Relaxed structures from a DFT study of Sc in place of Al paired with a vacancy of N at the 180° domain wall on (21-30) in wurtzite AlN

They can include metastable forms and reference structures, such as a clean host or a free molecule. Learned potentials proposed many of the starting structures, and made any amorphous part.

The defect with the wall at one place (Al107N107Sc, charge +1), relaxed in r2SCAN+rVV10:
215
Lattice="9.9454 0 0 0 8.2116 0 -0.0002 2.931 27.5021" pbc="T T T"
N 2.647 0.239 0.376
N 7.619 0.239 0.375
Al 4.561 0.251 0.38
Al 9.533 0.25 0.38
N 0.159 1.981 0.714
Al 2.074 1.969 0.716
N 5.132 1.982 0.715
Al 7.047 1.969 0.716
N 2.643 5.526 1.397
Al 4.563 5.528 1.403
N 7.615 5.525 1.397
Al 9.535 5.528 1.401
N 0.173 7.276 1.71
Al 2.059 7.27 1.699
N 5.146 7.277 1.711
Al 7.032 7.27 1.699
N 2.657 2.588 2.389
Al 4.546 2.586 2.381
N 7.629 2.587 2.389
Al 9.519 2.586 2.379
N 0.171 4.339 2.725
Al 2.062 4.344 2.716
N 5.143 4.339 2.728
Al 7.034 4.344 2.716
N 2.652 7.864 3.401
Al 4.548 7.866 3.401
N 7.625 7.864 3.401
Al 9.521 7.865 3.399
N 0.166 1.411 3.739
Al 2.063 1.409 3.736
N 5.138 1.412 3.741
Al 7.035 1.409 3.736
N 2.652 4.929 4.417
Al 4.548 4.928 4.414
N 7.624 4.928 4.418
Al 9.52 4.928 4.41
Al 2.064 6.688 4.746
Al 7.036 6.688 4.746
N 0.165 6.686 4.754
N 5.138 6.688 4.756
N 2.651 1.996 5.434
Al 4.548 1.996 5.426
N 7.624 1.996 5.435
Al 9.521 1.995 5.423
N 0.165 3.754 5.764
Al 2.062 3.756 5.759
N 5.137 3.755 5.772
Al 7.033 3.755 5.76
N 2.65 7.274 6.449
Al 4.547 7.275 6.44
Al 9.52 7.273 6.438
N 7.623 7.273 6.451
N 0.164 0.819 6.784
Al 2.061 0.822 6.776
N 5.135 0.822 6.789
Al 7.033 0.821 6.777
Al 9.516 4.34 7.439
N 2.65 4.343 7.461
Al 4.546 4.343 7.453
N 7.62 4.342 7.463
N 0.163 6.095 7.804
Al 2.061 6.1 7.79
N 5.134 6.101 7.806
Al 7.03 6.099 7.791
N 2.645 1.409 8.483
Al 4.544 1.41 8.47
N 7.621 1.407 8.482
Al 9.519 1.405 8.463
N 0.16 3.17 8.795
Al 2.058 3.17 8.797
N 5.133 3.169 8.818
Al 7.027 3.165 8.801
N 2.644 6.686 9.498
Al 4.544 6.69 9.485
N 7.619 6.684 9.501
Al 9.512 6.683 9.476
N 0.158 8.43 9.826
Al 2.057 8.445 9.822
N 5.132 8.448 9.836
Al 7.027 8.446 9.822
Al 9.505 3.748 10.463
N 2.651 3.767 10.5
Al 4.544 3.761 10.495
N 7.611 3.752 10.51
Al 2.061 5.515 10.837
Al 7.027 5.51 10.838
N 0.156 5.503 10.875
N 5.132 5.52 10.858
N 2.652 9.031 11.528
Al 4.546 9.032 11.52
N 7.611 9.036 11.53
Al 9.507 9.03 11.494
N 0.19 2.553 11.762
Al 2.072 2.576 11.817
N 5.101 2.589 11.871
Al 7.004 2.583 11.852
N 2.633 6.12 12.541
Al 4.544 6.118 12.533
Al 9.507 6.18 12.51
N 7.627 6.095 12.556
N 0.16 7.89 12.895
Al 2.06 7.885 12.883
N 5.134 7.864 12.888
Al 7.024 7.87 12.883
N 2.562 3.196 13.564
Al 4.524 3.173 13.565
N 7.551 3.182 13.559
Sc 9.609 3.254 13.585
N 5.096 4.939 13.905
Al 6.987 4.936 13.906
Al 2.14 4.988 13.924
N 2.664 8.443 14.58
Al 9.504 8.448 14.608
Al 4.547 8.45 14.591
N 7.621 8.453 14.578
Al 2.1 1.97 14.931
N 5.085 1.998 14.9
Al 7.014 1.986 14.891
N 0.19 1.927 14.981
N 2.634 5.545 15.602
N 7.642 5.528 15.555
Al 4.561 5.554 15.596
Al 9.551 5.582 15.614
N 0.167 7.285 15.929
Al 2.08 7.286 15.934
N 5.139 7.277 15.92
Al 7.05 7.269 15.918
Al 0.288 2.582 16.729
N 2.199 2.59 16.692
Al 5.222 2.599 16.69
N 7.139 2.581 16.662
Al 2.757 4.319 17.041
N 4.667 4.339 17.01
Al 7.721 4.305 17.01
N 9.647 4.324 16.991
Al 0.265 7.883 17.728
N 2.183 7.879 17.7
Al 5.241 7.876 17.714
N 7.162 7.868 17.686
Al 2.776 9.618 18.029
N 4.657 9.623 18.013
Al 7.733 9.618 18.008
N 9.62 9.624 18.03
Al 0.281 4.937 18.695
N 2.168 4.939 18.691
Al 5.256 4.936 18.692
N 7.148 4.933 18.671
Al 2.766 6.695 19.035
N 4.657 6.688 19.024
Al 7.736 6.69 19.026
N 9.627 6.684 19.025
Al 0.276 10.213 19.729
N 2.172 10.213 19.707
Al 5.251 10.214 19.718
N 7.145 10.211 19.696
N 4.66 3.762 20.035
Al 7.733 3.757 20.044
N 9.63 3.762 20.033
Al 2.762 3.759 20.054
Al 0.274 7.276 20.732
N 2.171 7.277 20.718
Al 5.248 7.277 20.729
N 7.144 7.274 20.712
Al 2.759 9.036 21.067
N 4.657 9.036 21.054
Al 7.73 9.035 21.06
N 9.629 9.033 21.058
Al 0.272 4.345 21.74
N 2.169 4.346 21.732
Al 5.245 4.344 21.739
N 7.143 4.344 21.725
Al 2.759 6.104 22.079
N 4.656 6.102 22.069
Al 7.73 6.103 22.076
N 9.627 6.102 22.07
N 7.141 9.622 22.746
Al 0.27 9.621 22.76
N 2.169 9.623 22.751
Al 5.243 9.622 22.757
Al 2.759 3.171 23.089
N 4.655 3.171 23.082
Al 7.731 3.17 23.085
N 9.627 3.171 23.081
Al 0.271 6.689 23.768
N 2.168 6.687 23.763
Al 5.244 6.689 23.767
N 7.141 6.686 23.761
Al 2.759 8.444 24.104
N 4.655 8.446 24.102
Al 7.731 8.444 24.102
N 9.627 8.445 24.103
Al 0.272 3.755 24.785
N 2.163 3.76 24.775
Al 5.245 3.755 24.785
N 7.136 3.759 24.772
Al 2.76 5.512 25.123
N 4.65 5.511 25.113
Al 7.732 5.512 25.121
N 9.622 5.51 25.113
Al 0.274 9.04 25.804
N 2.16 9.034 25.793
Al 5.247 9.04 25.803
N 7.133 9.034 25.791
Al 2.744 10.783 26.1
N 4.663 10.785 26.105
Al 7.716 10.782 26.098
N 9.636 10.785 26.104
Al 0.259 6.129 26.786
N 2.174 6.117 26.788
Al 5.232 6.129 26.786
N 7.147 6.116 26.787
Al 2.745 7.848 27.122
Al 7.718 7.848 27.121
N 4.66 7.859 27.127
N 9.632 7.859 27.126

The defect with the wall at one place (Al107N107Sc, charge +1), relaxed in r2SCAN+rVV10:
215
Lattice="9.9454 0 0 0 8.2116 0 -0.0002 2.931 27.5021" pbc="T T T"
N 2.646 0.239 0.375
N 7.619 0.239 0.375
Al 4.561 0.25 0.38
Al 9.533 0.25 0.38
N 0.159 1.981 0.713
Al 2.074 1.969 0.715
N 5.132 1.982 0.714
Al 7.047 1.969 0.716
N 2.643 5.526 1.397
Al 4.563 5.528 1.403
N 7.615 5.525 1.397
Al 9.535 5.528 1.401
N 0.173 7.276 1.71
Al 2.06 7.27 1.699
N 5.146 7.277 1.71
Al 7.032 7.27 1.7
N 2.657 2.588 2.388
Al 4.547 2.586 2.38
N 7.63 2.588 2.389
Al 9.52 2.586 2.379
N 0.172 4.339 2.725
Al 2.063 4.344 2.716
N 5.144 4.339 2.727
Al 7.035 4.344 2.717
N 2.653 7.864 3.401
Al 4.549 7.866 3.401
N 7.625 7.864 3.401
Al 9.522 7.865 3.4
N 0.167 1.411 3.738
Al 2.064 1.409 3.735
N 5.14 1.412 3.741
Al 7.037 1.409 3.736
N 2.654 4.929 4.417
Al 4.55 4.929 4.414
N 7.626 4.928 4.418
Al 9.522 4.928 4.41
Al 2.066 6.688 4.746
Al 7.038 6.688 4.747
N 0.167 6.687 4.754
N 5.14 6.688 4.755
N 2.653 1.997 5.434
Al 4.551 1.996 5.426
N 7.626 1.996 5.434
Al 9.523 1.995 5.423
N 0.167 3.754 5.764
Al 2.065 3.756 5.759
N 5.139 3.755 5.772
Al 7.036 3.755 5.761
N 2.652 7.275 6.449
Al 4.55 7.275 6.44
Al 9.523 7.273 6.439
N 7.625 7.274 6.451
N 0.167 0.82 6.783
Al 2.064 0.822 6.776
N 5.138 0.823 6.788
Al 7.036 0.822 6.777
Al 9.519 4.341 7.44
N 2.654 4.343 7.46
Al 4.55 4.343 7.453
N 7.623 4.342 7.464
N 0.166 6.095 7.804
Al 2.065 6.1 7.79
N 5.138 6.102 7.806
Al 7.034 6.1 7.793
N 2.649 1.41 8.481
Al 4.547 1.41 8.47
N 7.625 1.408 8.482
Al 9.522 1.405 8.462
N 0.164 3.17 8.795
Al 2.063 3.171 8.798
N 5.137 3.17 8.819
Al 7.032 3.166 8.803
N 2.649 6.687 9.497
Al 4.549 6.691 9.485
N 7.624 6.684 9.502
Al 9.516 6.682 9.478
N 0.163 8.43 9.823
Al 2.062 8.445 9.819
N 5.137 8.449 9.834
Al 7.031 8.447 9.822
N 2.656 3.768 10.501
Al 4.549 3.763 10.496
N 7.616 3.753 10.513
Al 9.509 3.75 10.462
Al 2.064 5.517 10.836
Al 7.035 5.512 10.842
N 0.16 5.505 10.876
N 5.139 5.521 10.858
N 2.657 9.032 11.524
Al 4.551 9.032 11.517
N 7.616 9.037 11.529
Al 9.511 9.027 11.491
N 0.195 2.55 11.759
Al 2.078 2.576 11.817
N 5.106 2.588 11.871
Al 7.011 2.584 11.858
N 2.643 6.127 12.537
Al 4.552 6.119 12.534
Al 9.522 6.168 12.527
N 7.633 6.098 12.562
N 0.165 7.891 12.893
Al 2.065 7.89 12.88
N 5.14 7.868 12.885
Al 7.031 7.875 12.884
N 2.555 3.189 13.566
Al 4.528 3.173 13.561
N 7.557 3.18 13.565
Sc 9.621 3.249 13.576
N 5.093 4.94 13.907
Al 6.99 4.935 13.901
Al 2.152 4.99 13.911
N 2.663 8.449 14.576
Al 4.551 8.446 14.584
Al 9.509 8.439 14.604
N 7.622 8.457 14.58
N 5.114 2 14.917
Al 7.01 1.997 14.932
N 0.203 1.925 15.015
Al 2.077 1.974 14.966
N 2.654 5.532 15.613
Al 4.548 5.532 15.625
N 7.635 5.513 15.585
Al 9.503 5.571 15.681
N 0.163 7.274 15.924
Al 2.083 7.286 15.922
N 5.129 7.273 15.913
Al 7.04 7.276 15.911
N 2.659 2.607 16.608
Al 4.567 2.614 16.608
N 7.612 2.592 16.597
Al 9.525 2.591 16.637
N 0.164 4.334 16.913
Al 2.083 4.329 16.944
N 5.137 4.349 16.932
Al 7.045 4.323 16.941
Al 0.266 7.888 17.72
N 2.177 7.875 17.69
Al 5.234 7.876 17.705
N 7.149 7.858 17.683
Al 2.758 9.601 18.05
N 4.671 9.61 18.029
Al 7.707 9.589 18.049
N 9.622 9.605 18.054
Al 0.261 4.944 18.732
N 2.174 4.941 18.704
Al 5.236 4.944 18.727
N 7.157 4.937 18.703
Al 2.762 6.687 19.026
N 4.647 6.691 19.021
Al 7.734 6.684 19.025
N 9.622 6.689 19.02
Al 0.274 10.212 19.722
N 2.164 10.216 19.705
Al 5.246 10.213 19.712
N 7.133 10.214 19.707
Al 2.759 3.76 20.044
N 4.649 3.756 20.037
Al 7.731 3.757 20.044
N 9.622 3.755 20.037
Al 0.271 7.28 20.731
N 2.167 7.279 20.711
Al 5.244 7.281 20.728
N 7.141 7.278 20.71
Al 2.756 9.036 21.067
N 4.652 9.038 21.055
Al 7.728 9.035 21.067
N 9.625 9.036 21.06
Al 0.27 4.343 21.743
N 2.166 4.344 21.728
Al 5.242 4.343 21.742
N 7.139 4.343 21.728
Al 2.754 6.103 22.074
N 4.652 6.102 22.065
Al 7.726 6.102 22.073
N 9.624 6.101 22.066
N 2.166 9.623 22.75
N 7.138 9.623 22.75
Al 0.267 9.622 22.761
Al 5.239 9.622 22.758
Al 2.756 3.171 23.087
N 4.652 3.171 23.083
Al 7.728 3.171 23.087
N 9.624 3.171 23.083
Al 0.268 6.689 23.766
N 2.166 6.687 23.76
Al 5.241 6.689 23.765
N 7.138 6.686 23.759
Al 2.756 8.444 24.103
N 4.652 8.446 24.101
Al 7.729 8.444 24.103
N 9.625 8.445 24.103
Al 0.27 3.755 24.785
N 2.161 3.76 24.774
Al 5.243 3.755 24.785
N 7.134 3.76 24.774
Al 2.758 5.513 25.121
N 4.648 5.511 25.112
Al 7.731 5.512 25.121
N 9.621 5.51 25.112
Al 0.273 9.039 25.804
N 2.159 9.034 25.792
Al 5.246 9.039 25.803
N 7.131 9.033 25.792
Al 2.742 10.783 26.099
N 4.662 10.785 26.104
Al 7.715 10.782 26.099
N 9.634 10.785 26.104
Al 0.258 6.129 26.785
N 2.173 6.117 26.787
Al 5.231 6.129 26.785
N 7.146 6.117 26.787
Al 2.745 7.848 27.122
Al 7.717 7.848 27.122
N 4.659 7.859 27.126
N 9.631 7.859 27.126
